Relaxed structures from a DFT study of Ru(CO)3 adsorbed on Ru(0001) precovered with 12.6 O per nm²

They can include metastable forms and reference structures, such as a clean host or a free molecule. Learned potentials proposed many of the starting structures, and made any amorphous part.

A slab (C3O23Ru101), relaxed in rev-vdW-DF2 with the first 50 atoms held:
127
Lattice="13.5531 0 0 -6.7765 11.7373 0 0 0 25" pbc="T T F"
Ru 0 1.565 6
Ru 2.711 1.565 6
Ru 5.421 1.565 6
Ru 8.132 1.565 6
Ru 10.842 1.565 6
Ru -1.355 3.912 6
Ru 1.355 3.912 6
Ru 4.066 3.912 6
Ru 6.777 3.912 6
Ru 9.487 3.912 6
Ru -2.711 6.26 6
Ru 0 6.26 6
Ru 2.711 6.26 6
Ru 5.421 6.26 6
Ru 8.132 6.26 6
Ru -4.066 8.607 6
Ru -1.355 8.607 6
Ru 1.355 8.607 6
Ru 4.066 8.607 6
Ru 6.776 8.607 6
Ru -5.421 10.955 6
Ru -2.711 10.955 6
Ru 0 10.955 6
Ru 2.711 10.955 6
Ru 5.421 10.955 6
Ru 1.355 0.782 8.138
Ru 4.066 0.782 8.138
Ru 6.777 0.782 8.138
Ru 9.487 0.782 8.138
Ru 12.198 0.782 8.138
Ru 0 3.13 8.138
Ru 2.711 3.13 8.138
Ru 5.421 3.13 8.138
Ru 8.132 3.13 8.138
Ru 10.843 3.13 8.138
Ru -1.355 5.477 8.138
Ru 1.355 5.477 8.138
Ru 4.066 5.477 8.138
Ru 6.777 5.477 8.138
Ru 9.487 5.477 8.138
Ru -2.711 7.825 8.138
Ru 0 7.825 8.138
Ru 2.711 7.825 8.138
Ru 5.421 7.825 8.138
Ru 8.132 7.825 8.138
Ru -4.066 10.172 8.138
Ru -1.355 10.172 8.138
Ru 1.355 10.172 8.138
Ru 4.066 10.172 8.138
Ru 6.777 10.172 8.138
Ru 5.435 1.558 10.248
Ru 9.476 3.929 10.245
Ru 5.414 10.936 10.228
Ru -5.416 10.959 10.248
Ru 0.011 1.568 10.28
Ru 2.717 1.578 10.262
Ru 8.13 1.575 10.255
Ru 10.849 1.562 10.287
Ru -1.351 3.913 10.281
Ru 1.381 3.922 10.266
Ru 4.067 3.908 10.272
Ru 6.785 3.908 10.319
Ru -2.728 6.259 10.272
Ru 0.022 6.258 10.274
Ru 2.71 6.251 10.273
Ru 5.416 6.253 10.251
Ru 8.143 6.262 10.27
Ru -4.066 8.598 10.267
Ru -1.355 8.598 10.277
Ru 1.355 8.613 10.273
Ru 4.061 8.614 10.312
Ru 6.781 8.591 10.261
Ru -2.711 10.948 10.317
Ru 2.72 10.945 10.254
Ru 0.004 10.958 10.272
Ru 6.747 10.195 12.349
Ru 4.082 0.747 12.427
Ru 1.358 0.757 12.389
Ru 9.487 0.781 12.399
Ru 5.449 3.141 12.444
Ru 8.139 3.117 12.423
Ru 10.941 3.067 12.433
Ru -1.352 5.477 12.403
Ru 6.795 5.451 12.434
Ru 2.742 7.843 12.442
Ru 5.386 7.869 12.431
Ru -4.04 10.192 12.445
Ru -1.388 10.193 12.432
Ru 4.088 10.164 12.435
Ru 6.756 0.808 12.475
Ru 12.213 0.892 12.45
Ru -0.087 3.085 12.453
Ru 2.686 3.115 12.487
Ru 9.494 5.443 12.476
Ru 1.329 5.45 12.497
Ru 4.094 5.489 12.464
Ru -2.713 7.85 12.504
Ru 0.014 7.828 12.518
Ru 8.118 7.837 12.537
Ru 1.386 10.159 12.488
O 2.678 1.491 13.647
O 9.554 3.829 13.639
O 5.452 6.299 13.648
O 5.398 1.581 13.691
O 8.162 1.593 13.677
O 1.255 3.837 13.687
O 4.111 3.919 13.673
O -2.681 6.21 13.669
O -0.04 6.203 13.698
O 8.119 6.193 13.7
O 2.745 6.292 13.672
O 1.437 8.601 13.712
O -4.046 8.681 13.722
O -1.373 8.671 13.7
O -0.042 10.956 13.662
O 2.792 10.97 13.67
O 12.197 2.329 13.844
O 6.686 8.705 13.789
O -5.476 10.962 13.757
O 5.457 11.022 13.757
Ru 6.759 10.257 15.245
C 0.037 0.112 16.279
C -5.452 9.443 16.32
C 5.377 9.527 16.324
O 0.077 1.076 16.891
O -4.652 8.962 16.98
O 4.532 9.08 16.953

A slab (C3O23Ru101), relaxed in rev-vdW-DF2 with the first 50 atoms held:
127
Lattice="13.5531 0 0 -6.7765 11.7373 0 0 0 25" pbc="T T F"
Ru 0 1.565 6
Ru 2.711 1.565 6
Ru 5.421 1.565 6
Ru 8.132 1.565 6
Ru 10.842 1.565 6
Ru -1.355 3.912 6
Ru 1.355 3.912 6
Ru 4.066 3.912 6
Ru 6.777 3.912 6
Ru 9.487 3.912 6
Ru -2.711 6.26 6
Ru 0 6.26 6
Ru 2.711 6.26 6
Ru 5.421 6.26 6
Ru 8.132 6.26 6
Ru -4.066 8.607 6
Ru -1.355 8.607 6
Ru 1.355 8.607 6
Ru 4.066 8.607 6
Ru 6.776 8.607 6
Ru -5.421 10.955 6
Ru -2.711 10.955 6
Ru 0 10.955 6
Ru 2.711 10.955 6
Ru 5.421 10.955 6
Ru 1.355 0.782 8.138
Ru 4.066 0.782 8.138
Ru 6.777 0.782 8.138
Ru 9.487 0.782 8.138
Ru 12.198 0.782 8.138
Ru 0 3.13 8.138
Ru 2.711 3.13 8.138
Ru 5.421 3.13 8.138
Ru 8.132 3.13 8.138
Ru 10.843 3.13 8.138
Ru -1.355 5.477 8.138
Ru 1.355 5.477 8.138
Ru 4.066 5.477 8.138
Ru 6.777 5.477 8.138
Ru 9.487 5.477 8.138
Ru -2.711 7.825 8.138
Ru 0 7.825 8.138
Ru 2.711 7.825 8.138
Ru 5.421 7.825 8.138
Ru 8.132 7.825 8.138
Ru -4.066 10.172 8.138
Ru -1.355 10.172 8.138
Ru 1.355 10.172 8.138
Ru 4.066 10.172 8.138
Ru 6.777 10.172 8.138
Ru -1.356 3.922 10.241
Ru 6.782 3.917 10.244
Ru -2.695 6.25 10.247
Ru -0.009 6.251 10.246
Ru -2.717 10.945 10.245
Ru -0.003 1.56 10.278
Ru 2.708 1.554 10.282
Ru 5.426 1.565 10.258
Ru 8.129 1.56 10.267
Ru 10.841 1.561 10.261
Ru 1.343 3.909 10.28
Ru 4.087 3.918 10.261
Ru 9.492 3.906 10.311
Ru 2.709 6.256 10.253
Ru 5.43 6.258 10.266
Ru 8.13 6.255 10.272
Ru -4.066 8.612 10.272
Ru -1.353 8.605 10.309
Ru 1.359 8.613 10.271
Ru 4.069 8.598 10.286
Ru 6.781 8.61 10.278
Ru -5.42 10.941 10.261
Ru 5.429 10.948 10.278
Ru 0.005 10.954 10.27
Ru 2.704 10.951 10.291
Ru 2.724 3.138 12.326
Ru 4.055 0.818 12.407
Ru 5.37 3.135 12.41
Ru 8.155 3.138 12.438
Ru 10.83 3.145 12.431
Ru 1.381 5.443 12.409
Ru 4.039 5.419 12.4
Ru 9.498 5.442 12.425
Ru -2.676 7.832 12.422
Ru -0.027 7.832 12.43
Ru -1.353 10.145 12.438
Ru 1.423 0.844 12.481
Ru 6.76 0.79 12.528
Ru 9.472 0.826 12.496
Ru 12.165 0.764 12.477
Ru 0.066 3.158 12.485
Ru 6.778 5.438 12.462
Ru -1.35 5.473 12.457
Ru 2.706 7.801 12.511
Ru 5.426 7.814 12.514
Ru 8.144 7.814 12.503
Ru -4.031 10.193 12.47
Ru 1.316 10.155 12.498
Ru 4.062 10.157 12.515
Ru 6.786 10.182 12.52
O 0.061 1.605 13.745
O 5.303 1.636 13.693
O 8.146 1.629 13.714
O 10.824 1.631 13.695
O -1.361 3.908 13.67
O 6.753 3.872 13.653
O 2.711 6.127 13.691
O 5.378 6.164 13.657
O 8.165 6.182 13.677
O -2.707 6.261 13.659
O 0.023 6.251 13.652
O -3.982 8.614 13.674
O 1.282 8.579 13.701
O 4.057 8.588 13.721
O 6.798 8.595 13.725
O -0.051 10.902 13.714
O -5.37 11.01 13.685
O -2.682 10.99 13.665
O 2.684 10.966 13.684
O 5.415 10.965 13.716
Ru 1.631 2.523 14.745
C 3.198 3.484 15.21
O 4.105 4.032 15.656
C 2.15 1.137 15.943
C 0.624 3.495 16.05
O 2.494 0.296 16.642
O 0.03 4.102 16.818

A slab (C3O23Ru101), relaxed in rev-vdW-DF2 with the first 50 atoms held:
127
Lattice="13.5531 0 0 -6.7765 11.7373 0 0 0 25" pbc="T T F"
Ru 0 1.565 6
Ru 2.711 1.565 6
Ru 5.421 1.565 6
Ru 8.132 1.565 6
Ru 10.842 1.565 6
Ru -1.355 3.912 6
Ru 1.355 3.912 6
Ru 4.066 3.912 6
Ru 6.777 3.912 6
Ru 9.487 3.912 6
Ru -2.711 6.26 6
Ru 0 6.26 6
Ru 2.711 6.26 6
Ru 5.421 6.26 6
Ru 8.132 6.26 6
Ru -4.066 8.607 6
Ru -1.355 8.607 6
Ru 1.355 8.607 6
Ru 4.066 8.607 6
Ru 6.776 8.607 6
Ru -5.421 10.955 6
Ru -2.711 10.955 6
Ru 0 10.955 6
Ru 2.711 10.955 6
Ru 5.421 10.955 6
Ru 1.355 0.782 8.138
Ru 4.066 0.782 8.138
Ru 6.777 0.782 8.138
Ru 9.487 0.782 8.138
Ru 12.198 0.782 8.138
Ru 0 3.13 8.138
Ru 2.711 3.13 8.138
Ru 5.421 3.13 8.138
Ru 8.132 3.13 8.138
Ru 10.843 3.13 8.138
Ru -1.355 5.477 8.138
Ru 1.355 5.477 8.138
Ru 4.066 5.477 8.138
Ru 6.777 5.477 8.138
Ru 9.487 5.477 8.138
Ru -2.711 7.825 8.138
Ru 0 7.825 8.138
Ru 2.711 7.825 8.138
Ru 5.421 7.825 8.138
Ru 8.132 7.825 8.138
Ru -4.066 10.172 8.138
Ru -1.355 10.172 8.138
Ru 1.355 10.172 8.138
Ru 4.066 10.172 8.138
Ru 6.777 10.172 8.138
Ru 1.382 3.915 10.241
Ru 5.415 10.942 10.219
Ru -5.412 10.959 10.246
Ru 0.007 1.564 10.274
Ru 2.716 1.577 10.256
Ru 5.432 1.565 10.269
Ru 8.128 1.578 10.272
Ru 10.853 1.559 10.285
Ru -1.349 3.913 10.284
Ru 4.064 3.898 10.276
Ru 6.782 3.911 10.291
Ru 9.467 3.925 10.272
Ru 2.708 6.247 10.29
Ru -2.727 6.257 10.273
Ru 0.016 6.26 10.254
Ru 5.419 6.265 10.258
Ru 8.139 6.26 10.282
Ru -4.061 8.597 10.268
Ru -1.348 8.596 10.276
Ru 1.351 8.611 10.273
Ru 4.069 8.611 10.283
Ru 6.78 8.593 10.262
Ru -2.706 10.947 10.319
Ru 2.718 10.943 10.256
Ru 0.009 10.953 10.272
Ru 6.751 10.216 12.34
Ru 4.082 0.743 12.423
Ru 1.36 0.754 12.386
Ru 9.493 0.782 12.391
Ru -0.083 3.084 12.44
Ru 10.949 3.065 12.435
Ru -1.347 5.478 12.401
Ru 1.358 5.45 12.413
Ru 4.026 5.54 12.429
Ru 2.757 7.793 12.375
Ru 5.331 7.842 12.433
Ru -4.037 10.192 12.438
Ru -1.374 10.188 12.439
Ru 4.12 10.168 12.409
Ru 6.756 0.766 12.505
Ru 12.217 0.884 12.459
Ru 2.675 3.137 12.463
Ru 5.416 3.131 12.516
Ru 8.167 3.1 12.5
Ru 6.775 5.488 12.517
Ru 9.524 5.463 12.503
Ru -2.693 7.848 12.505
Ru 0.042 7.805 12.496
Ru 8.129 7.839 12.516
Ru 1.388 10.148 12.491
O 2.674 1.509 13.631
O 2.811 10.949 13.638
O 5.367 1.513 13.718
O 8.199 1.527 13.695
O 9.618 3.841 13.662
O 1.265 3.886 13.656
O 6.796 3.903 13.712
O 4.003 3.994 13.664
O -2.647 6.225 13.69
O 0.034 6.193 13.671
O 5.322 6.336 13.698
O 8.156 6.27 13.713
O 1.518 8.516 13.684
O -4.04 8.687 13.709
O -1.341 8.657 13.691
O 6.679 8.695 13.744
O -0.032 10.92 13.692
O -1.339 2.333 13.839
O -5.462 10.956 13.762
O 5.469 11.011 13.771
Ru 6.774 10.208 15.235
C 0.061 0.038 16.304
C 8.118 9.365 16.289
C 5.395 9.458 16.302
O 0.106 0.991 16.935
O -4.639 8.867 16.942
O 4.553 8.998 16.925

A slab (C3O23Ru101), relaxed in rev-vdW-DF2 with the first 50 atoms held:
127
Lattice="13.5531 0 0 -6.7765 11.7373 0 0 0 25" pbc="T T F"
Ru 0 1.565 6
Ru 2.711 1.565 6
Ru 5.421 1.565 6
Ru 8.132 1.565 6
Ru 10.842 1.565 6
Ru -1.355 3.912 6
Ru 1.355 3.912 6
Ru 4.066 3.912 6
Ru 6.777 3.912 6
Ru 9.487 3.912 6
Ru -2.711 6.26 6
Ru 0 6.26 6
Ru 2.711 6.26 6
Ru 5.421 6.26 6
Ru 8.132 6.26 6
Ru -4.066 8.607 6
Ru -1.355 8.607 6
Ru 1.355 8.607 6
Ru 4.066 8.607 6
Ru 6.776 8.607 6
Ru -5.421 10.955 6
Ru -2.711 10.955 6
Ru 0 10.955 6
Ru 2.711 10.955 6
Ru 5.421 10.955 6
Ru 1.355 0.782 8.138
Ru 4.066 0.782 8.138
Ru 6.777 0.782 8.138
Ru 9.487 0.782 8.138
Ru 12.198 0.782 8.138
Ru 0 3.13 8.138
Ru 2.711 3.13 8.138
Ru 5.421 3.13 8.138
Ru 8.132 3.13 8.138
Ru 10.843 3.13 8.138
Ru -1.355 5.477 8.138
Ru 1.355 5.477 8.138
Ru 4.066 5.477 8.138
Ru 6.777 5.477 8.138
Ru 9.487 5.477 8.138
Ru -2.711 7.825 8.138
Ru 0 7.825 8.138
Ru 2.711 7.825 8.138
Ru 5.421 7.825 8.138
Ru 8.132 7.825 8.138
Ru -4.066 10.172 8.138
Ru -1.355 10.172 8.138
Ru 1.355 10.172 8.138
Ru 4.066 10.172 8.138
Ru 6.777 10.172 8.138
Ru 5.436 1.559 10.249
Ru 9.472 3.931 10.244
Ru -4.072 8.606 10.245
Ru 5.427 10.928 10.243
Ru 0.01 1.563 10.281
Ru 2.716 1.578 10.262
Ru 8.129 1.575 10.256
Ru 10.842 1.562 10.287
Ru -1.351 3.904 10.27
Ru 1.382 3.926 10.264
Ru 4.068 3.907 10.274
Ru 6.784 3.906 10.323
Ru 2.711 6.25 10.267
Ru -2.742 6.254 10.275
Ru 0.036 6.254 10.273
Ru 5.411 6.251 10.252
Ru 8.142 6.26 10.269
Ru -1.354 8.61 10.265
Ru 1.365 8.612 10.258
Ru 4.066 8.618 10.321
Ru 6.792 8.613 10.279
Ru -5.433 10.941 10.255
Ru 2.719 10.945 10.253
Ru -2.709 10.957 10.318
Ru 0.005 10.954 10.284
Ru -1.344 5.475 12.348
Ru 1.379 0.765 12.388
Ru 4.072 0.755 12.433
Ru 9.479 0.775 12.409
Ru 12.198 0.885 12.443
Ru -0.092 3.072 12.441
Ru 5.449 3.134 12.445
Ru 8.139 3.118 12.43
Ru 10.939 3.072 12.427
Ru 6.786 5.446 12.439
Ru 2.749 7.834 12.438
Ru 5.394 7.843 12.428
Ru -2.71 7.878 12.448
Ru -4.027 10.167 12.439
Ru -1.417 10.16 12.435
Ru 4.069 10.188 12.435
Ru 6.755 0.809 12.466
Ru 2.682 3.109 12.496
Ru 1.325 5.449 12.511
Ru 9.48 5.423 12.486
Ru 4.1 5.486 12.468
Ru 0 7.827 12.467
Ru 8.143 7.811 12.53
Ru 1.391 10.146 12.478
Ru 6.747 10.199 12.471
O -0.066 10.934 13.625
O -5.394 10.984 13.649
O 2.697 1.504 13.672
O 5.402 1.57 13.69
O 8.15 1.591 13.675
O 1.252 3.84 13.687
O 9.552 3.821 13.656
O 4.116 3.912 13.675
O -2.634 6.235 13.729
O 8.115 6.166 13.712
O 2.741 6.28 13.672
O 5.45 6.269 13.669
O -4.025 8.646 13.73
O 1.414 8.579 13.693
O 6.703 8.621 13.679
O 2.757 10.973 13.691
O 5.392 11.047 13.66
O 12.189 2.35 13.839
O -0.103 6.229 13.786
O -1.366 8.538 13.85
Ru -1.41 6.975 15.299
C -1.425 5.375 16.324
C -2.792 7.733 16.354
C -0.079 7.744 16.406
O -1.434 4.406 16.932
O -3.612 8.181 17.012
O 0.719 8.208 17.081
